Relaxed surfaces of Pt5TlSi (P4/mmm)

Miller indices refer to the conventional cell with roughly a = 4.0 Å, c = 7.2 Å. A slab's termination, or an adsorbate's site, needn't be the most stable one. Unless it was free, the lattice is the bulk crystal's, which may come from another functional.

A (001) slab (10 Pt, 2 Si and 2 Tl atoms), relaxed in RPBE with the first 7 atoms held:
14
Lattice="4.0285 0 0 0 4.0285 0 0 0 26.8256" pbc="T T F"
Pt 2.014 0 5.975
Pt 0 2.014 5.975
Si 0 0 7.361
Pt 2.014 0 8.863
Pt 0 2.014 8.863
Pt 0 0 11.054
Tl 2.014 2.014 11.054
Pt 2.014 0 13.264
Pt 0 2.014 13.264
Si 0 0 14.705
Pt 2.014 0 16.146
Pt 0 2.014 16.146
Pt 0 0 18.154
Tl 2.014 2.014 18.715

A (001) slab with O added as an adsorbate (1 O, 40 Pt, 8 Si and 8 Tl atoms), relaxed in RPBE with the first 28 atoms held:
57
Lattice="8.0571 0 0 0 8.0571 0 0 0 26.8256" pbc="T T F"
Tl 2.014 2.014 5.599
Tl 6.043 2.014 5.599
Tl 2.014 6.043 5.599
Tl 6.043 6.043 5.599
Pt 0 0 6.163
Pt 4.029 0 6.163
Pt 0 4.029 6.163
Pt 4.029 4.029 6.163
Pt 2.014 0 8.171
Pt 6.043 0 8.171
Pt 0 2.014 8.171
Pt 4.029 2.014 8.171
Pt 2.014 4.029 8.171
Pt 6.043 4.029 8.171
Pt 0 6.043 8.171
Pt 4.029 6.043 8.171
Si 0 0 9.611
Si 4.029 0 9.611
Si 0 4.029 9.611
Si 4.029 4.029 9.611
Pt 2.014 0 11.054
Pt 6.043 0 11.054
Pt 0 2.014 11.054
Pt 4.029 2.014 11.054
Pt 2.014 4.029 11.054
Pt 6.043 4.029 11.054
Pt 0 6.043 11.054
Pt 4.029 6.043 11.054
Tl 2.014 2.002 13.236
Tl 6.043 2.012 13.234
Pt 0.006 4.043 13.275
Pt 4.022 4.043 13.275
Tl 2.014 6.048 13.262
Tl 6.043 6.036 13.252
Pt -0.001 8.031 13.295
Pt 4.029 8.031 13.295
Pt 6.043 0.019 15.443
Pt 0.019 2.017 15.426
Pt 4.01 2.017 15.426
Pt 6.043 4.018 15.431
Pt 2.014 4.051 15.457
Pt 4.038 6.056 15.522
Pt 8.047 6.056 15.522
Pt 2.014 8.052 15.529
Si 0.007 0.034 16.964
Si 4.022 0.034 16.964
Si 0.014 3.982 16.953
Si 4.014 3.982 16.953
Pt 6.043 4.524 18.228
Pt 4.559 1.994 18.306
Pt 7.527 1.994 18.306
Pt 2.014 3.368 18.256
Pt 6.043 7.581 18.265
Pt 0.369 5.986 18.351
Pt 3.66 5.986 18.351
Pt 2.014 0.633 18.489
O 2.014 6.752 19.339

A (001) slab with O added as an adsorbate (1 O, 40 Pt, 8 Si and 8 Tl atoms), relaxed in RPBE with the first 28 atoms held:
57
Lattice="8.0571 0 0 0 8.0571 0 0 0 26.8256" pbc="T T F"
Tl 2.014 2.014 5.599
Tl 6.043 2.014 5.599
Tl 2.014 6.043 5.599
Tl 6.043 6.043 5.599
Pt 0 0 6.163
Pt 4.029 0 6.163
Pt 0 4.029 6.163
Pt 4.029 4.029 6.163
Pt 2.014 0 8.171
Pt 6.043 0 8.171
Pt 0 2.014 8.171
Pt 4.029 2.014 8.171
Pt 2.014 4.029 8.171
Pt 6.043 4.029 8.171
Pt 0 6.043 8.171
Pt 4.029 6.043 8.171
Si 0 0 9.611
Si 4.029 0 9.611
Si 0 4.029 9.611
Si 4.029 4.029 9.611
Pt 2.014 0 11.054
Pt 6.043 0 11.054
Pt 0 2.014 11.054
Pt 4.029 2.014 11.054
Pt 2.014 4.029 11.054
Pt 6.043 4.029 11.054
Pt 0 6.043 11.054
Pt 4.029 6.043 11.054
Tl 6.052 6.052 13.244
Pt 0.04 0.04 13.324
Tl 2.014 2.014 13.267
Tl 6.029 1.988 13.255
Pt 4.035 4.035 13.25
Pt 8.044 4.001 13.264
Tl 1.988 6.029 13.255
Pt 4.001 8.044 13.264
Pt 3.959 1.954 15.439
Pt 1.954 3.959 15.439
Pt 5.984 3.966 15.425
Pt 3.966 5.984 15.425
Pt 7.995 5.972 15.439
Pt 5.972 7.995 15.439
Pt 7.969 1.953 15.567
Pt 1.953 7.969 15.567
Si 4.012 4.012 16.928
Si 7.985 7.985 16.939
Si 8.053 4.012 16.962
Si 4.012 8.053 16.962
Pt 4.066 2.031 18.327
Pt 6.044 4.003 18.308
Pt 2.031 4.066 18.327
Pt 4.003 6.044 18.308
Pt 8.046 6.02 18.336
Pt 6.02 8.046 18.336
Pt 2.005 0.014 18.437
Pt 0.014 2.005 18.437
O 1.289 1.289 19.783

A (001) slab (40 Pt, 8 Si and 8 Tl atoms), relaxed in RPBE with the first 28 atoms held:
56
Lattice="8.0571 0 0 0 8.0571 0 0 0 26.8256" pbc="T T F"
Tl 2.014 2.014 5.599
Tl 6.043 2.014 5.599
Tl 2.014 6.043 5.599
Tl 6.043 6.043 5.599
Pt 0 0 6.163
Pt 4.029 0 6.163
Pt 0 4.029 6.163
Pt 4.029 4.029 6.163
Pt 2.014 0 8.171
Pt 6.043 0 8.171
Pt 0 2.014 8.171
Pt 4.029 2.014 8.171
Pt 2.014 4.029 8.171
Pt 6.043 4.029 8.171
Pt 0 6.043 8.171
Pt 4.029 6.043 8.171
Si 0 0 9.611
Si 4.029 0 9.611
Si 0 4.029 9.611
Si 4.029 4.029 9.611
Pt 2.014 0 11.054
Pt 6.043 0 11.054
Pt 0 2.014 11.054
Pt 4.029 2.014 11.054
Pt 2.014 4.029 11.054
Pt 6.043 4.029 11.054
Pt 0 6.043 11.054
Pt 4.029 6.043 11.054
Pt 4.032 0.001 13.263
Pt 8.054 0.001 13.263
Tl 2.014 2.011 13.265
Tl 6.043 2.018 13.264
Pt 0.003 4.029 13.26
Pt 4.025 4.029 13.26
Tl 2.014 6.044 13.265
Tl 6.043 6.042 13.265
Pt 6.043 0.016 15.466
Pt 0.013 2.017 15.465
Pt 4.015 2.017 15.465
Pt 2.014 4.045 15.465
Pt 6.043 4.019 15.463
Pt 4.041 6.046 15.465
Pt 8.044 6.046 15.465
Pt 2.014 8.048 15.464
Si 4.029 4.028 16.984
Si 8.056 4.028 16.984
Si 0.001 8.055 16.986
Si 4.028 8.055 16.986
Pt 2.014 0.583 18.268
Pt 4.612 2.012 18.267
Pt 7.473 2.012 18.267
Pt 2.014 3.444 18.266
Pt 6.043 4.609 18.269
Pt 0.582 6.04 18.269
Pt 3.446 6.04 18.269
Pt 6.043 7.472 18.269
